Relaxed structures from a DFT study of the bcc W(110) / 45.8 O atoms per nm² / bcc W(110) junction

They can include metastable forms and reference structures, such as a clean host or a free molecule. Learned potentials proposed many of the starting structures, and made any amorphous part.

One of the parted halves (O8W40), relaxed in r2SCAN with the first 16 atoms held:
48
Lattice="7.7624 0 0 2.5875 7.3185 0 0 0 42" pbc="T T F"
W 0.636 0.897 31.615
W 5.811 1.812 31.615
W 3.223 2.727 31.615
W 8.398 3.642 31.615
W 5.811 4.557 31.615
W 3.223 5.472 31.615
W 8.398 6.386 31.615
W 5.811 7.301 31.615
W 4.517 0.897 33.856
W 1.93 1.812 33.856
W 7.105 2.727 33.856
W 4.517 3.642 33.856
W 1.93 4.557 33.856
W 7.105 5.472 33.856
W 4.517 6.386 33.856
W 9.692 7.301 33.856
O 2.928 0.397 23.693
O 8.103 1.311 23.694
O 5.515 2.226 23.694
O 2.927 3.141 23.694
O 8.102 4.056 23.694
O 5.514 4.971 23.693
O 2.927 5.886 23.694
O 8.103 6.8 23.694
W 4.584 0.797 24.879
W 1.997 1.713 24.878
W 7.172 2.627 24.879
W 4.584 3.542 24.879
W 1.996 4.457 24.879
W 7.172 5.372 24.879
W 4.584 6.287 24.879
W 9.76 7.202 24.879
W 0.659 0.866 27.12
W 5.833 1.781 27.12
W 3.246 2.695 27.12
W 8.421 3.61 27.12
W 5.834 4.525 27.12
W 3.246 5.44 27.12
W 8.421 6.355 27.12
W 5.834 7.269 27.12
W 4.521 0.89 29.375
W 1.934 1.805 29.375
W 7.109 2.72 29.375
W 4.522 3.635 29.375
W 1.934 4.549 29.375
W 7.109 5.464 29.375
W 4.521 6.379 29.375
W 9.696 7.294 29.375

One of the parted halves (O7W40), relaxed in r2SCAN with the first 16 atoms held:
47
Lattice="7.7624 0 0 2.5875 7.3185 0 0 0 42" pbc="T T F"
W 3.881 0 6.5
W 1.294 0.915 6.5
W 6.469 1.83 6.5
W 3.881 2.744 6.5
W 1.294 3.659 6.5
W 6.469 4.574 6.5
W 3.881 5.489 6.5
W 9.056 6.404 6.5
W 0 0 8.741
W 5.175 0.915 8.741
W 2.587 1.83 8.741
W 7.762 2.744 8.741
W 5.175 3.659 8.741
W 2.587 4.574 8.741
W 7.762 5.489 8.741
W 5.175 6.404 8.741
W 3.877 0.008 10.979
W 1.289 0.92 10.986
W 6.464 1.837 10.979
W 3.88 2.748 10.982
W 9.054 3.665 10.981
W 6.466 4.581 10.986
W 3.878 5.493 10.981
W 9.05 6.414 10.982
W 7.74 0.031 13.236
W 2.57 1.861 13.231
W 7.741 2.774 13.243
W 5.152 3.686 13.232
W 2.567 4.604 13.211
W 7.742 5.521 13.236
W 5.154 6.433 13.243
W 5.155 0.944 13.253
W 8.99 3.735 15.429
W 3.837 5.579 15.43
W 3.84 0.098 15.475
W 1.25 1.019 15.472
W 6.396 1.905 15.475
W 3.792 2.876 15.484
W 6.391 4.653 15.472
W 9.035 6.438 15.507
O 8.084 2.331 16.647
O 5.464 5.968 16.647
O 5.496 0.467 16.667
O 2.91 1.44 16.661
O 5.44 3.229 16.661
O 8.081 5.02 16.656
O 2.928 6.865 16.656

One of the parted halves (O19W44), relaxed in r2SCAN with the first 16 atoms held:
63
Lattice="7.7624 0 0 2.5875 7.3185 0 0 0 42" pbc="T T F"
W 0.636 0.897 31.615
W 5.811 1.812 31.615
W 3.223 2.727 31.615
W 8.398 3.642 31.615
W 5.811 4.557 31.615
W 3.223 5.472 31.615
W 8.398 6.386 31.615
W 5.811 7.301 31.615
W 4.517 0.897 33.856
W 1.93 1.812 33.856
W 7.105 2.727 33.856
W 4.517 3.642 33.856
W 1.93 4.557 33.856
W 7.105 5.472 33.856
W 4.517 6.386 33.856
W 9.692 7.301 33.856
O 3.322 5.476 18.473
O 7.314 4.659 18.798
O 3.148 0.606 18.997
W 3.047 5.358 20.126
O 1.772 3.884 20.309
O 5.768 1.548 20.389
W 7.896 4.814 20.371
O 9.186 6.26 20.456
W 3.028 0.309 20.656
O 4.391 4.177 20.744
O 3.947 6.905 20.904
O 6.731 6.272 21.036
O 6.899 3.669 21.43
O 3.448 1.847 21.525
W 5.252 2.705 21.508
O 5.466 2.257 23.405
O 2.908 0.364 23.665
O 8.11 1.323 23.67
O 2.936 3.171 23.694
O 8.139 4.071 23.706
O 5.499 4.952 23.66
O 2.924 5.872 23.682
O 8.098 6.793 23.67
W 4.582 0.76 24.883
W 2.008 1.697 24.875
W 7.21 2.618 24.895
W 4.603 3.517 24.87
W 2.016 4.449 24.91
W 7.18 5.362 24.886
W 4.59 6.261 24.883
W 9.757 7.208 24.862
W 0.66 0.864 27.116
W 5.832 1.779 27.118
W 3.248 2.693 27.123
W 8.417 3.609 27.123
W 5.83 4.524 27.123
W 3.248 5.439 27.122
W 8.42 6.356 27.119
W 5.831 7.27 27.118
W 4.522 0.893 29.373
W 1.931 1.806 29.374
W 7.105 2.719 29.373
W 4.521 3.636 29.375
W 1.933 4.55 29.379
W 7.11 5.467 29.375
W 4.522 6.381 29.378
W 9.696 7.295 29.374
